Relaxed structures: SrCa3Cu4

In SrCa3Cu4, every Cu atom was replaced by Ni, Ag or Au. Each began in the structure of SrCa3Cu4, and the atoms and the lattice relaxed within its symmetry.

SrCa3Cu4 (P3m1), relaxed in r2SCAN+rVV10 (our DFT code):
{"group": "P3m1", "cell": {"a": 4.169, "c": 14.422}, "sites": [["Ca", "1a", 0, 0, 0.2649], ["Ca", "1b", "1/3", "2/3", 0.4945], ["Ca", "1b", "1/3", "2/3", 0.7489], ["Cu", "1a", 0, 0, 0.6214], ["Cu", "1b", "1/3", "2/3", 0.1399], ["Cu", "1c", "2/3", "1/3", 0.1395], ["Cu", "1c", "2/3", "1/3", 0.6216], ["Sr", "1a", 0, 0, 0.9963]]}

SrCa3Cu4 (P3m1), relaxed in MS-PBEl (VASP):
{"group": "P3m1", "cell": {"a": 4.219, "c": 14.691}, "sites": [["Ca", "1a", 0, 0, 0.2636], ["Ca", "1b", "1/3", "2/3", 0.4956], ["Ca", "1b", "1/3", "2/3", 0.7491], ["Cu", "1a", 0, 0, 0.6226], ["Cu", "1b", "1/3", "2/3", 0.1385], ["Cu", "1c", "2/3", "1/3", 0.1382], ["Cu", "1c", "2/3", "1/3", 0.6225], ["Sr", "1a", 0, 0, 0.997]]}

SrCa3Cu4 (P3m1), relaxed in HSE06 (our DFT code):
{"group": "P3m1", "cell": {"a": 4.281, "c": 14.448}, "sites": [["Ca", "1a", 0, 0, 0.2649], ["Ca", "1b", "1/3", "2/3", 0.4938], ["Ca", "1b", "1/3", "2/3", 0.7488], ["Cu", "1a", 0, 0, 0.6212], ["Cu", "1b", "1/3", "2/3", 0.1402], ["Cu", "1c", "2/3", "1/3", 0.1397], ["Cu", "1c", "2/3", "1/3", 0.6215], ["Sr", "1a", 0, 0, 0.9969]]}

SrCa3Cu4 (P3m1), relaxed in HISS (our DFT code):
{"group": "P3m1", "cell": {"a": 4.296, "c": 14.502}, "sites": [["Ca", "1a", 0, 0, 0.2643], ["Ca", "1b", "1/3", "2/3", 0.4944], ["Ca", "1b", "1/3", "2/3", 0.7488], ["Cu", "1a", 0, 0, 0.6215], ["Cu", "1b", "1/3", "2/3", 0.1398], ["Cu", "1c", "2/3", "1/3", 0.1394], ["Cu", "1c", "2/3", "1/3", 0.6217], ["Sr", "1a", 0, 0, 0.9972]]}

SrCa3Ni4 (P3m1), spin-polarized, relaxed in PBEsol (our DFT code):
{"group": "P3m1", "cell": {"a": 3.948, "c": 14.72}, "sites": [["Ca", "1a", 0, 0, 0.2607], ["Ca", "1b", "1/3", "2/3", 0.499], ["Ca", "1b", "1/3", "2/3", 0.7486], ["Ni", "1a", 0, 0, 0.6237], ["Ni", "1b", "1/3", "2/3", 0.1366], ["Ni", "1c", "2/3", "1/3", 0.1364], ["Ni", "1c", "2/3", "1/3", 0.6238], ["Sr", "1a", 0, 0, 0.9983]]}

SrCa3Ni4 (P3m1), spin-polarized, relaxed in r2SCAN+rVV10 (our DFT code):
{"group": "P3m1", "cell": {"a": 3.955, "c": 14.896}, "sites": [["Ca", "1a", 0, 0, 0.2612], ["Ca", "1b", "1/3", "2/3", 0.4985], ["Ca", "1b", "1/3", "2/3", 0.7485], ["Ni", "1a", 0, 0, 0.6234], ["Ni", "1b", "1/3", "2/3", 0.1369], ["Ni", "1c", "2/3", "1/3", 0.1367], ["Ni", "1c", "2/3", "1/3", 0.6235], ["Sr", "1a", 0, 0, 0.9982]]}

SrCa3Ni4 (P3m1), spin-polarized, relaxed in HISS (our DFT code):
{"group": "P3m1", "cell": {"a": 4.054, "c": 14.956}, "sites": [["Ca", "1a", 0, 0, 0.2573], ["Ca", "1b", "1/3", "2/3", 0.5023], ["Ca", "1b", "1/3", "2/3", 0.7443], ["Ni", "1a", 0, 0, 0.6234], ["Ni", "1b", "1/3", "2/3", 0.1367], ["Ni", "1c", "2/3", "1/3", 0.1366], ["Ni", "1c", "2/3", "1/3", 0.6234], ["Sr", "1a", 0, 0, 0.0031]]}

SrCa3Ag4 (P3m1), unstable to distortion according to a learned potential, relaxed in PBEsol (our DFT code):
{"group": "P3m1", "cell": {"a": 4.655, "c": 13.103}, "sites": [["Ag", "1a", 0, 0, 0.6115], ["Ag", "1b", "1/3", "2/3", 0.152], ["Ag", "1c", "2/3", "1/3", 0.1472], ["Ag", "1c", "2/3", "1/3", 0.6157], ["Ca", "1a", 0, 0, 0.2734], ["Ca", "1b", "1/3", "2/3", 0.4849], ["Ca", "1b", "1/3", "2/3", 0.7463], ["Sr", "1a", 0, 0, 0.9961]]}

SrCa3Ag4 (P3m1), unstable to distortion according to a learned potential, relaxed in r2SCAN+rVV10 (our DFT code):
{"group": "P3m1", "cell": {"a": 4.631, "c": 13.713}, "sites": [["Ag", "1a", 0, 0, 0.6147], ["Ag", "1b", "1/3", "2/3", 0.1482], ["Ag", "1c", "2/3", "1/3", 0.1443], ["Ag", "1c", "2/3", "1/3", 0.6182], ["Ca", "1a", 0, 0, 0.2714], ["Ca", "1b", "1/3", "2/3", 0.4873], ["Ca", "1b", "1/3", "2/3", 0.7483], ["Sr", "1a", 0, 0, 0.9945]]}

SrCa3Ag4 (P3m1), unstable to distortion according to a learned potential, relaxed in HISS (our DFT code):
{"group": "P3m1", "cell": {"a": 4.724, "c": 14.084}, "sites": [["Ag", "1a", 0, 0, 0.6169], ["Ag", "1b", "1/3", "2/3", 0.1455], ["Ag", "1c", "2/3", "1/3", 0.143], ["Ag", "1c", "2/3", "1/3", 0.6194], ["Ca", "1a", 0, 0, 0.2691], ["Ca", "1b", "1/3", "2/3", 0.4896], ["Ca", "1b", "1/3", "2/3", 0.7483], ["Sr", "1a", 0, 0, 0.9952]]}

SrCa3Au4 (P3m1), relaxed in PBEsol (our DFT code):
{"group": "P3m1", "cell": {"a": 4.704, "c": 12.146}, "sites": [["Au", "1a", 0, 0, 0.5725], ["Au", "1b", "1/3", "2/3", 0.1917], ["Au", "1c", "2/3", "1/3", 0.158], ["Au", "1c", "2/3", "1/3", 0.6054], ["Ca", "1a", 0, 0, 0.2899], ["Ca", "1b", "1/3", "2/3", 0.4677], ["Ca", "1b", "1/3", "2/3", 0.732], ["Sr", "1a", 0, 0, 0.0099]]}

SrCa3Au4 (P3m1), relaxed in r2SCAN+rVV10 (our DFT code):
{"group": "P3m1", "cell": {"a": 4.687, "c": 12.563}, "sites": [["Au", "1a", 0, 0, 0.5566], ["Au", "1b", "1/3", "2/3", 0.205], ["Au", "1c", "2/3", "1/3", 0.1544], ["Au", "1c", "2/3", "1/3", 0.6099], ["Ca", "1a", 0, 0, 0.292], ["Ca", "1b", "1/3", "2/3", 0.4661], ["Ca", "1b", "1/3", "2/3", 0.7317], ["Sr", "1a", 0, 0, 0.0113]]}

SrCa3Au4 (P3m1), relaxed in HSE06 (our DFT code):
{"group": "P3m1", "cell": {"a": 4.75, "c": 12.73}, "sites": [["Au", "1a", 0, 0, 0.5748], ["Au", "1b", "1/3", "2/3", 0.1907], ["Au", "1c", "2/3", "1/3", 0.1534], ["Au", "1c", "2/3", "1/3", 0.6086], ["Ca", "1a", 0, 0, 0.2856], ["Ca", "1b", "1/3", "2/3", 0.4717], ["Ca", "1b", "1/3", "2/3", 0.733], ["Sr", "1a", 0, 0, 0.0092]]}

SrCa3Ag4 (P3m1), held on the lattice of SrCa3Cu4, relaxed in r2SCAN (our DFT code):
{"group": "P3m1", "cell": {"a": 4.188, "c": 14.526}, "sites": [["Ag", "1a", 0, 0, 0.5844], ["Ag", "1b", "1/3", "2/3", 0.1769], ["Ag", "1c", "2/3", "1/3", 0.1126], ["Ag", "1c", "2/3", "1/3", 0.6495], ["Ca", "1a", 0, 0, 0.2852], ["Ca", "1b", "1/3", "2/3", 0.4754], ["Ca", "1b", "1/3", "2/3", 0.7625], ["Sr", "1a", 0, 0, 0.9805]]}

SrCa3Ag4 (P3m1), held on the lattice of SrCa3Cu4, relaxed in PBEsol (our DFT code):
{"group": "P3m1", "cell": {"a": 4.157, "c": 14.242}, "sites": [["Ag", "1a", 0, 0, 0.5843], ["Ag", "1b", "1/3", "2/3", 0.177], ["Ag", "1c", "2/3", "1/3", 0.1118], ["Ag", "1c", "2/3", "1/3", 0.6505], ["Ca", "1a", 0, 0, 0.2852], ["Ca", "1b", "1/3", "2/3", 0.4753], ["Ca", "1b", "1/3", "2/3", 0.7629], ["Sr", "1a", 0, 0, 0.9801]]}

SrCa3Ag4 (P3m1), held on the lattice of SrCa3Cu4, relaxed in r2SCAN+rVV10 (our DFT code):
{"group": "P3m1", "cell": {"a": 4.169, "c": 14.423}, "sites": [["Ag", "1a", 0, 0, 0.5837], ["Ag", "1b", "1/3", "2/3", 0.1775], ["Ag", "1c", "2/3", "1/3", 0.1124], ["Ag", "1c", "2/3", "1/3", 0.6498], ["Ca", "1a", 0, 0, 0.2859], ["Ca", "1b", "1/3", "2/3", 0.4746], ["Ca", "1b", "1/3", "2/3", 0.763], ["Sr", "1a", 0, 0, 0.9801]]}

SrCa3Ag4 (P3m1), held on the lattice of SrCa3Cu4, relaxed in HISS (our DFT code):
{"group": "P3m1", "cell": {"a": 4.296, "c": 14.503}, "sites": [["Ag", "1a", 0, 0, 0.5895], ["Ag", "1b", "1/3", "2/3", 0.1712], ["Ag", "1c", "2/3", "1/3", 0.116], ["Ag", "1c", "2/3", "1/3", 0.6464], ["Ca", "1a", 0, 0, 0.2825], ["Ca", "1b", "1/3", "2/3", 0.4774], ["Ca", "1b", "1/3", "2/3", 0.762], ["Sr", "1a", 0, 0, 0.982]]}
